Relaxed structures: P63/mmc SrIn2P2(10-12) on P4mm BaTiO3(100)

1 cell of SrIn2P2(10-12) on 5 of BaTiO3(100), with [1-210] along [001]; the film is strained by +3.3% and −1.7% in the plane and −0.4% along its normal. The learned potential PET-MAD placed the film on the substrate, for up to three pairs of terminations. DFT then relaxed up to 6 Å on each side of the interface, with the rest of the substrate held and the rest of the film rigid, and the same atoms of each slab alone.

The interface (25 Ba, 28 In, 75 O, 28 P, 14 Sr and 25 Ti atoms), relaxed in r2SCAN+rVV10:
195
Lattice="0 4.0379 0 -19.8808 0 0 0 0 56" pbc="T T F"
Ba -19.871 0.02 7.243
Ba -15.895 0.02 7.243
Ba -11.919 0.02 7.243
Ba -7.943 0.02 7.243
Ba -3.966 0.02 7.243
O -17.9 1.968 7.197
O -13.924 1.968 7.197
O -9.947 1.968 7.197
O -5.971 1.968 7.197
O -1.995 1.968 7.197
O -15.913 1.98 9.108
O -11.937 1.98 9.108
O -7.961 1.98 9.108
O -3.985 1.98 9.108
O -0.009 1.98 9.108
Ti -17.877 2.074 9.091
Ti -13.901 2.074 9.091
Ti -9.925 2.074 9.091
Ti -5.949 2.074 9.091
Ti -1.972 2.074 9.091
O -17.895 3.969 9.101
O -13.919 3.969 9.101
O -9.943 3.969 9.101
O -5.966 3.969 9.101
O -1.99 3.969 9.101
Ba -19.877 0.014 11.148
Ba -15.901 0.014 11.148
Ba -11.925 0.014 11.148
Ba -7.949 0.014 11.148
Ba -3.973 0.014 11.148
O -17.895 1.972 11.138
O -13.919 1.972 11.138
O -9.943 1.972 11.138
O -5.966 1.972 11.138
O -1.99 1.972 11.138
O -15.905 1.974 13.108
O -11.928 1.974 13.108
O -7.952 1.974 13.108
O -3.976 1.974 13.108
O 0 1.974 13.108
Ti -17.893 2.087 13.108
Ti -13.917 2.087 13.108
Ti -9.94 2.087 13.108
Ti -5.964 2.087 13.108
Ti -1.988 2.087 13.108
O -17.893 3.953 13.108
O -13.917 3.953 13.108
O -9.94 3.953 13.108
O -5.964 3.953 13.108
O -1.988 3.953 13.108
Ba -15.905 0.013 15.096
Ba -11.928 0.013 15.096
Ba -7.952 0.013 15.096
Ba -3.976 0.013 15.096
Ba 0 0.013 15.096
O -17.893 1.974 15.096
O -13.917 1.974 15.096
O -9.94 1.974 15.096
O -5.964 1.974 15.096
O -1.988 1.974 15.096
O -15.905 1.974 17.084
O -11.928 1.974 17.084
O -7.952 1.974 17.084
O -3.976 1.974 17.084
O 0 1.974 17.084
Ti -17.893 2.087 17.084
Ti -13.917 2.087 17.084
Ti -9.94 2.087 17.084
Ti -5.964 2.087 17.084
Ti -1.988 2.087 17.084
O -17.893 3.953 17.084
O -13.917 3.953 17.084
O -9.94 3.953 17.084
O -5.964 3.953 17.084
O -1.988 3.953 17.084
Ba -15.905 0.013 19.073
Ba -11.928 0.013 19.073
Ba -7.952 0.013 19.073
Ba -3.976 0.013 19.073
Ba 0 0.013 19.073
O -17.893 1.974 19.073
O -13.917 1.974 19.073
O -9.94 1.974 19.073
O -5.964 1.974 19.073
O -1.988 1.974 19.073
Ti -9.956 2.045 21.042
Ti -5.972 2.029 20.966
Ti -17.882 2.074 20.988
Ti -13.921 2.064 21.028
Ti -1.981 2.067 20.988
O -15.907 1.983 21.055
O -11.896 1.974 21.091
O -4.003 1.968 21.094
O -0.023 1.977 21.062
O -17.896 3.964 21.055
O -13.899 3.96 21.073
O -9.903 3.961 21.122
O -5.964 3.971 21.132
O -2.013 3.954 21.062
O -7.901 1.963 21.154
Ba -15.887 0.011 23
O -17.923 1.98 23.044
O -2.033 1.951 23.04
Ba -19.853 4.031 23.008
Ba -11.984 4.018 23.048
Ba -3.982 4.019 23.027
O -13.918 1.964 23.086
Ba -7.961 4.003 23.131
O -9.93 1.973 23.174
O -5.818 1.984 23.398
O -15.94 1.951 24.911
Ti -17.782 2.119 24.877
Ti -1.986 2.072 24.877
O -1.949 3.939 24.942
O -19.831 1.912 25.018
Ti -10.133 1.973 25.043
Ti -14.085 2.09 25.017
O -17.884 3.917 25.002
O -11.962 1.944 25.147
O -13.889 3.918 25.102
O -9.896 3.986 25.133
Ti -5.944 1.973 25.189
O -7.743 1.969 25.267
O -3.709 1.956 25.567
O -5.681 3.996 25.61
P -0.222 1.878 26.722
Sr -12.415 4.01 27.141
Sr -3.094 4.021 27.092
In -8.832 3.997 27.152
P -10.226 1.979 27.698
P -14.572 1.963 27.834
In -18.894 3.911 27.892
In -6.312 3.995 27.968
In -16.081 3.981 28.535
P -5.058 1.977 28.955
P -0.984 3.997 29.561
In -9.814 1.967 30.238
P -11.338 3.986 30.622
Sr -13.68 1.974 30.835
In -7.106 1.985 30.956
In -0.282 1.974 31.026
Sr -3.577 3.981 31.002
P -15.981 4.008 31.24
In -17.511 2.003 32.013
P -6.469 4.005 32.428
P -2.264 1.953 32.781
In -11.098 3.942 33.2
P -12.654 1.949 33.875
In -8.468 4.024 34.181
Sr -5.046 1.972 34.253
In -1.618 3.946 34.32
Sr -14.984 3.985 34.253
P -17.314 1.98 34.631
In -18.869 4.022 35.305
P -7.828 1.986 35.72
P -3.622 3.972 36.074
In -12.457 1.923 36.492
P -14.013 3.968 37.167
Sr -16.343 1.966 37.545
In -9.827 2.005 37.474
Sr -6.404 3.991 37.546
In -2.977 1.927 37.612
P -18.673 3.999 37.923
In -0.347 2.003 38.597
P -9.186 4.005 39.013
P -4.981 1.953 39.366
In -13.816 3.942 39.785
P -15.372 1.949 40.459
Sr -7.763 1.972 40.838
Sr -17.701 3.985 40.837
In -11.185 4.024 40.766
In -4.335 3.946 40.904
P -0.151 1.98 41.216
In -1.706 4.022 41.889
P -10.545 1.986 42.305
P -6.34 3.972 42.658
In -15.174 1.923 43.077
P -16.697 3.955 43.763
In -12.542 1.967 44.078
Sr -19.005 1.957 44.159
In -5.767 1.953 44.231
Sr -9.157 3.992 44.165
P -1.55 3.986 44.489
In -3.09 1.968 45.117
P -11.936 3.984 45.578
P -7.724 1.97 45.921
In -16.708 3.98 46.524
P -18.267 1.961 47.071
Sr -10.649 1.959 47.49
In -13.984 3.994 47.473
Sr -0.575 3.981 47.455
In -7.6 3.99 47.681
P -2.965 1.966 47.781
In -4.634 3.986 47.902
P -13.3 1.974 48.807

The strained slab of P63/mmc SrIn2P2(10-12) alone (28 In, 28 P and 14 Sr atoms), relaxed in r2SCAN+rVV10:
70
Lattice="0 4.0379 0 -19.8808 0 0 0 0 35.84" pbc="T T F"
P -18.703 1.977 6.859
P -9.627 1.971 7.641
In -7.931 3.99 7.59
In -5.024 3.995 7.73
Sr -11.866 3.99 7.948
Sr -2.151 1.977 7.982
In -18.961 3.996 8.207
P -14.223 1.976 8.311
In -15.526 3.996 9.067
P -4.949 1.975 9.509
P -0.934 3.997 9.973
In -9.573 1.97 10.304
P -11.142 3.988 10.933
In -6.914 1.988 11.223
Sr -13.424 1.974 11.335
Sr -3.688 3.991 11.333
In -0.254 1.977 11.472
P -15.941 4.015 11.634
In -17.462 2.007 12.395
P -6.421 4.009 12.811
P -2.216 1.957 13.164
In -11.05 3.946 13.583
P -12.606 1.953 14.257
Sr -4.998 1.976 14.636
Sr -14.936 3.989 14.635
In -8.42 4.029 14.564
In -1.57 3.95 14.703
P -17.266 1.984 15.014
In -18.821 4.026 15.687
P -7.78 1.99 16.103
P -3.574 3.976 16.456
In -12.409 1.927 16.875
P -13.965 3.972 17.549
Sr -16.294 1.97 17.927
In -9.778 2.01 17.856
Sr -6.356 3.995 17.928
In -2.929 1.931 17.995
P -18.625 4.003 18.306
In -0.299 2.007 18.979
P -9.138 4.009 19.395
P -4.933 1.957 19.748
In -13.767 3.946 20.167
P -15.324 1.953 20.842
In -11.137 4.029 21.148
Sr -7.715 1.976 21.22
Sr -17.653 3.989 21.22
In -4.287 3.95 21.287
P -0.103 1.984 21.598
In -1.658 4.026 22.272
P -10.497 1.99 22.687
P -6.292 3.976 23.04
In -15.126 1.927 23.459
P -16.649 3.96 24.145
Sr -18.957 1.961 24.542
In -12.494 1.971 24.461
Sr -9.109 3.997 24.547
In -5.719 1.958 24.613
P -1.502 3.99 24.872
In -3.042 1.972 25.5
P -11.888 3.988 25.96
P -7.676 1.974 26.303
In -16.66 3.984 26.907
P -18.219 1.966 27.453
Sr -0.527 3.986 27.838
Sr -10.6 1.964 27.873
In -13.935 3.998 27.856
In -7.552 3.994 28.063
P -2.917 1.971 28.164
In -4.586 3.99 28.285
P -13.252 1.978 29.189

The interface (25 Ba, 28 In, 75 O, 28 P, 14 Sr and 25 Ti atoms), relaxed in r2SCAN+rVV10:
195
Lattice="0 4.0379 0 -19.8808 0 0 0 0 56" pbc="T T F"
O -17.9 1.968 6.846
O -13.924 1.968 6.846
O -9.947 1.968 6.846
O -5.971 1.968 6.846
O -1.995 1.968 6.846
Ba -19.871 0.02 6.891
Ba -15.895 0.02 6.891
Ba -11.919 0.02 6.891
Ba -7.943 0.02 6.891
Ba -3.966 0.02 6.891
Ti -17.877 2.074 8.739
Ti -13.901 2.074 8.739
Ti -9.925 2.074 8.739
Ti -5.949 2.074 8.739
Ti -1.972 2.074 8.739
O -17.895 3.969 8.749
O -13.919 3.969 8.749
O -9.943 3.969 8.749
O -5.966 3.969 8.749
O -1.99 3.969 8.749
O -15.913 1.98 8.757
O -11.937 1.98 8.757
O -7.961 1.98 8.757
O -3.985 1.98 8.757
O -0.009 1.98 8.757
Ba -19.877 0.014 10.796
Ba -15.901 0.014 10.796
Ba -11.925 0.014 10.796
Ba -7.949 0.014 10.796
Ba -3.973 0.014 10.796
O -17.895 1.972 10.786
O -13.919 1.972 10.786
O -9.943 1.972 10.786
O -5.966 1.972 10.786
O -1.99 1.972 10.786
O -15.905 1.974 12.757
O -11.928 1.974 12.757
O -7.952 1.974 12.757
O -3.976 1.974 12.757
O 0 1.974 12.757
Ti -17.893 2.087 12.757
Ti -13.917 2.087 12.757
Ti -9.94 2.087 12.757
Ti -5.964 2.087 12.757
Ti -1.988 2.087 12.757
O -17.893 3.953 12.757
O -13.917 3.953 12.757
O -9.94 3.953 12.757
O -5.964 3.953 12.757
O -1.988 3.953 12.757
Ba -15.905 0.013 14.745
Ba -11.928 0.013 14.745
Ba -7.952 0.013 14.745
Ba -3.976 0.013 14.745
Ba 0 0.013 14.745
O -17.893 1.974 14.745
O -13.917 1.974 14.745
O -9.94 1.974 14.745
O -5.964 1.974 14.745
O -1.988 1.974 14.745
O -15.905 1.974 16.733
O -11.928 1.974 16.733
O -7.952 1.974 16.733
O -3.976 1.974 16.733
O 0 1.974 16.733
Ti -17.893 2.087 16.733
Ti -13.917 2.087 16.733
Ti -9.94 2.087 16.733
Ti -5.964 2.087 16.733
Ti -1.988 2.087 16.733
O -17.893 3.953 16.733
O -13.917 3.953 16.733
O -9.94 3.953 16.733
O -5.964 3.953 16.733
O -1.988 3.953 16.733
Ba -15.905 0.013 18.721
Ba -11.928 0.013 18.721
Ba -7.952 0.013 18.721
Ba -3.976 0.013 18.721
Ba 0 0.013 18.721
O -17.893 1.974 18.721
O -13.917 1.974 18.721
O -9.94 1.974 18.721
O -5.964 1.974 18.721
O -1.988 1.974 18.721
Ti -13.916 2.096 20.647
O -15.875 1.976 20.696
O -11.893 1.974 20.711
O -3.988 1.954 20.731
O -0.013 1.964 20.701
Ti -17.92 2.084 20.666
Ti -9.919 2.09 20.68
Ti -5.963 2.086 20.722
Ti -2.016 2.081 20.68
O -17.898 3.946 20.68
O -9.909 3.949 20.743
O -2.014 3.93 20.714
O -13.889 3.954 20.693
O -7.949 1.958 20.76
O -5.971 3.933 20.753
O -17.893 1.974 22.631
Ba -15.927 4.032 22.638
Ba -11.868 0.022 22.669
O -2.021 1.937 22.731
O -13.848 1.988 22.663
Ba -0.034 4.003 22.668
Ba -7.903 0.017 22.787
O -9.976 1.983 22.816
O -5.944 1.952 22.815
Ba -3.995 4.034 22.754
O -15.91 2.011 24.44
Ti -17.994 1.838 24.535
Ti -13.898 2.132 24.51
O -17.939 0.026 24.562
O -19.854 1.994 24.578
O -13.882 3.986 24.627
O -7.97 1.99 24.745
Ti -9.782 2.115 24.708
Ti -1.936 2.07 24.65
O -2.028 3.892 24.723
Ti -5.946 2.094 24.819
O -10.049 3.958 24.848
O -3.934 1.911 24.911
O -5.858 3.884 24.853
O -12.069 2.02 24.988
P -15.89 1.888 26.181
Sr -12.119 0.071 26.401
Sr -3.815 3.95 26.641
In -19.742 3.848 27.123
P -1.445 1.833 27.286
P -5.946 1.882 27.576
In -16.939 3.812 27.607
In -9.719 2.459 27.938
In -7.32 3.923 28.419
P -16.272 1.728 29.148
P -11.817 3.469 29.308
In -1.089 1.75 29.923
P -2.6 3.765 30.415
Sr -4.858 1.74 30.587
Sr -14.609 3.712 30.621
In -18.262 1.677 30.765
In -11.346 1.475 30.867
P -7.166 3.71 31.091
In -8.711 1.655 31.812
P -17.55 3.691 32.228
P -13.344 1.705 32.581
In -2.298 3.754 33
P -3.854 1.709 33.675
In -19.549 3.672 33.981
Sr -16.126 1.686 34.053
Sr -6.184 3.711 34.053
In -12.699 3.75 34.12
P -8.515 1.678 34.431
In -10.069 3.674 35.105
P -18.909 1.672 35.52
P -14.703 3.724 35.873
In -3.657 1.735 36.292
P -5.213 3.728 36.967
Sr -7.543 1.692 37.345
In -1.027 1.653 37.273
Sr -17.485 3.705 37.346
In -14.058 1.731 37.412
P -9.873 3.697 37.723
In -11.428 1.655 38.397
P -0.386 3.691 38.812
P -16.062 1.705 39.166
In -5.016 3.754 39.585
P -6.572 1.709 40.259
Sr -18.844 1.686 40.638
Sr -8.901 3.711 40.637
In -2.385 3.672 40.566
In -15.416 3.75 40.704
P -11.232 1.678 41.016
In -12.787 3.674 41.689
P -1.745 1.672 42.105
P -17.421 3.724 42.458
In -6.374 1.735 42.877
P -7.923 3.738 43.561
In -3.724 1.695 43.843
Sr -10.288 1.697 43.925
In -16.82 1.704 44.014
Sr -0.299 3.707 43.961
P -12.607 3.708 44.304
In -14.162 1.689 44.919
P -3.068 3.713 45.41
P -18.765 1.694 45.736
In -8.087 3.711 46.213
In -5.24 3.79 46.76
P -9.482 1.693 46.907
Sr -11.707 3.712 47.246
Sr -1.549 1.696 47.422
In -18.378 3.716 47.392
P -13.958 1.69 47.599
In -15.575 3.709 47.721
P -0.243 3.715 49.153

The strained slab of P63/mmc SrIn2P2(10-12) alone (28 In, 28 P and 14 Sr atoms), relaxed in r2SCAN+rVV10:
70
Lattice="0 4.0379 0 -19.8808 0 0 0 0 38.4" pbc="T T F"
P -14.761 3.665 7.419
P -1.022 1.75 8.922
In -19.305 3.767 8.892
Sr -13.382 1.641 9.184
In -16.511 3.693 9.198
Sr -3.301 3.799 9.257
P -5.5 1.826 9.649
In -9.543 2.658 10.101
In -6.946 3.885 10.257
P -16.077 1.675 10.831
P -11.86 3.639 11.079
In -0.862 1.726 11.606
P -2.392 3.744 12.228
In -18.072 1.673 12.538
Sr -4.757 1.723 12.588
Sr -14.667 3.693 12.586
In -11.327 1.605 12.693
P -7.108 3.702 12.978
In -8.637 1.655 13.667
P -17.476 3.691 14.083
P -13.271 1.705 14.436
In -2.224 3.754 14.855
P -3.781 1.709 15.529
In -19.475 3.671 15.836
Sr -16.053 1.686 15.908
Sr -6.11 3.711 15.907
In -12.625 3.75 15.974
P -8.441 1.678 16.286
In -9.996 3.674 16.959
P -18.835 1.672 17.375
P -14.629 3.724 17.728
In -3.583 1.735 18.147
P -5.139 3.728 18.821
In -0.953 1.652 19.128
Sr -7.469 1.692 19.199
Sr -17.411 3.705 19.2
In -13.984 1.731 19.267
P -9.8 3.697 19.578
In -11.354 1.655 20.251
P -0.313 3.691 20.667
P -15.988 1.705 21.02
In -4.942 3.754 21.439
P -6.498 1.709 22.113
In -2.312 3.671 22.42
Sr -18.77 1.686 22.492
Sr -8.828 3.711 22.491
In -15.343 3.75 22.559
P -11.158 1.678 22.87
In -12.713 3.674 23.543
P -1.671 1.672 23.959
P -17.347 3.724 24.312
In -6.301 1.735 24.731
P -7.849 3.738 25.416
In -3.65 1.694 25.697
Sr -10.214 1.697 25.78
Sr -0.226 3.706 25.816
In -16.746 1.704 25.868
P -12.533 3.708 26.158
In -14.088 1.688 26.773
P -2.994 3.713 27.265
P -18.692 1.693 27.59
In -8.013 3.71 28.067
In -5.166 3.789 28.614
P -9.408 1.693 28.761
Sr -11.633 3.712 29.101
In -18.304 3.716 29.246
Sr -1.475 1.696 29.276
P -13.884 1.69 29.453
In -15.502 3.708 29.575
P -0.17 3.715 31.008

The interface (25 Ba, 28 In, 75 O, 28 P, 14 Sr and 25 Ti atoms), relaxed in r2SCAN+rVV10:
195
Lattice="0 4.0379 0 -19.8808 0 0 0 0 56" pbc="T T F"
O -19.785 1.929 6.582
O -15.808 1.929 6.582
O -11.832 1.929 6.582
O -7.856 1.929 6.582
O -3.88 1.929 6.582
O -17.846 3.887 6.603
O -13.87 3.887 6.603
O -9.893 3.887 6.603
O -5.917 3.887 6.603
O -1.941 3.887 6.603
Ti -17.969 2.096 6.714
Ti -13.993 2.096 6.714
Ti -10.016 2.096 6.714
Ti -6.04 2.096 6.714
Ti -2.064 2.096 6.714
Ba -15.923 0.009 8.514
Ba -11.947 0.009 8.514
Ba -7.971 0.009 8.514
Ba -3.995 0.009 8.514
Ba -0.019 0.009 8.514
O -17.87 1.966 8.594
O -13.894 1.966 8.594
O -9.918 1.966 8.594
O -5.942 1.966 8.594
O -1.966 1.966 8.594
O -19.833 1.962 10.581
O -15.857 1.962 10.581
O -11.88 1.962 10.581
O -7.904 1.962 10.581
O -3.928 1.962 10.581
Ti -17.962 2.101 10.599
Ti -13.986 2.101 10.599
Ti -10.009 2.101 10.599
Ti -6.033 2.101 10.599
Ti -2.057 2.101 10.599
O -17.873 3.935 10.584
O -13.897 3.935 10.584
O -9.921 3.935 10.584
O -5.945 3.935 10.584
O -1.969 3.935 10.584
Ba -15.905 0.013 12.567
Ba -11.928 0.013 12.567
Ba -7.952 0.013 12.567
Ba -3.976 0.013 12.567
Ba 0 0.013 12.567
O -17.893 1.974 12.567
O -13.917 1.974 12.567
O -9.94 1.974 12.567
O -5.964 1.974 12.567
O -1.988 1.974 12.567
O -15.905 1.974 14.555
O -11.928 1.974 14.555
O -7.952 1.974 14.555
O -3.976 1.974 14.555
O 0 1.974 14.555
Ti -17.893 2.087 14.555
Ti -13.917 2.087 14.555
Ti -9.94 2.087 14.555
Ti -5.964 2.087 14.555
Ti -1.988 2.087 14.555
O -17.893 3.953 14.555
O -13.917 3.953 14.555
O -9.94 3.953 14.555
O -5.964 3.953 14.555
O -1.988 3.953 14.555
Ba -15.905 0.013 16.543
Ba -11.928 0.013 16.543
Ba -7.952 0.013 16.543
Ba -3.976 0.013 16.543
Ba 0 0.013 16.543
O -17.893 1.974 16.543
O -13.917 1.974 16.543
O -9.94 1.974 16.543
O -5.964 1.974 16.543
O -1.988 1.974 16.543
O -15.905 1.974 18.531
O -11.928 1.974 18.531
O -7.952 1.974 18.531
O -3.976 1.974 18.531
O 0 1.974 18.531
Ti -17.893 2.087 18.531
Ti -13.917 2.087 18.531
Ti -9.94 2.087 18.531
Ti -5.964 2.087 18.531
Ti -1.988 2.087 18.531
O -17.893 3.953 18.531
O -13.917 3.953 18.531
O -9.94 3.953 18.531
O -5.964 3.953 18.531
O -1.988 3.953 18.531
Ba -15.948 0.01 20.531
Ba -11.96 0.009 20.537
Ba -7.901 0.008 20.494
Ba -3.948 0.012 20.476
Ba -0.007 0.013 20.502
O -17.883 1.976 20.515
O -9.973 1.982 20.543
O -5.987 1.965 20.462
O -1.976 1.973 20.477
O -13.897 1.978 20.565
Ti -9.91 2.065 22.437
O -8.006 1.979 22.494
O -3.968 1.979 22.458
O 0.002 1.977 22.529
Ti -5.862 2.073 22.507
Ti -2.004 2.093 22.546
O -9.949 3.962 22.545
O -5.924 3.969 22.452
O -1.992 3.97 22.51
O -15.876 1.979 22.554
O -11.921 1.962 22.613
Ti -17.986 2.077 22.604
Ti -13.934 2.08 22.558
O -17.93 3.961 22.552
O -13.892 3.95 22.588
Ba -7.805 0 24.344
O -5.947 1.96 24.333
Ba -15.969 0 24.372
O -2.034 1.981 24.389
Ba -0.12 0.018 24.54
Ba -3.954 0.052 24.548
O -17.947 1.978 24.517
Ba -11.889 4.024 24.511
O -13.945 1.972 24.61
O -9.932 1.966 24.554
P -9.493 2.045 26.177
In -14.092 1.992 26.861
P -15.599 4.01 27.469
Sr -18.008 1.987 27.599
In -11.466 1.99 27.849
In -4.758 2.726 27.893
Sr -8.115 4.034 27.98
P -0.371 3.985 27.968
In -1.974 1.941 28.63
P -10.894 4.01 29.361
P -6.668 2.01 29.66
In -15.536 4.013 30.114
P -17.079 1.994 30.659
Sr -19.47 4.003 30.968
In -12.903 3.997 31.073
In -6.027 0.004 31.195
Sr -9.433 2.004 31.158
P -1.874 1.97 31.405
In -3.39 3.979 32.136
P -12.229 1.977 32.551
P -8.023 4.028 32.905
In -16.858 2.039 33.324
P -18.414 4.033 33.998
In -14.228 1.957 34.304
In -7.378 2.035 34.443
Sr -0.863 1.996 34.376
Sr -10.805 4.009 34.377
P -3.193 4.002 34.755
In -4.748 1.96 35.428
P -13.588 3.996 35.844
P -9.382 2.009 36.197
In -18.217 0.02 36.616
P -19.773 2.014 37.29
In -15.586 3.976 37.597
In -8.737 0.016 37.735
Sr -12.164 1.99 37.669
Sr -2.221 4.015 37.668
P -4.552 1.983 38.047
In -6.107 3.979 38.72
P -14.946 1.977 39.136
P -10.741 4.028 39.489
In -19.575 2.039 39.908
P -1.251 4.033 40.582
In -16.945 1.957 40.889
In -10.095 2.035 41.028
Sr -3.58 1.996 40.96
Sr -13.523 4.009 40.961
P -5.911 4.002 41.339
In -7.466 1.96 42.012
P -16.305 3.996 42.428
P -12.1 2.009 42.781
In -1.053 0.02 43.2
P -2.602 2.024 43.885
In -18.284 4.018 44.166
Sr -4.967 4.02 44.248
Sr -14.859 1.992 44.285
In -11.499 4.027 44.337
P -7.286 1.994 44.627
In -8.841 4.012 45.242
P -17.628 1.999 45.733
P -13.444 4.017 46.059
In -2.765 1.996 46.536
In -19.8 2.075 47.083
P -4.161 4.016 47.23
Sr -6.386 1.997 47.569
In -13.056 2.002 47.715
Sr -16.108 4.019 47.745
P -8.637 4.013 47.922
In -10.254 1.994 48.044
P -14.803 2 49.477
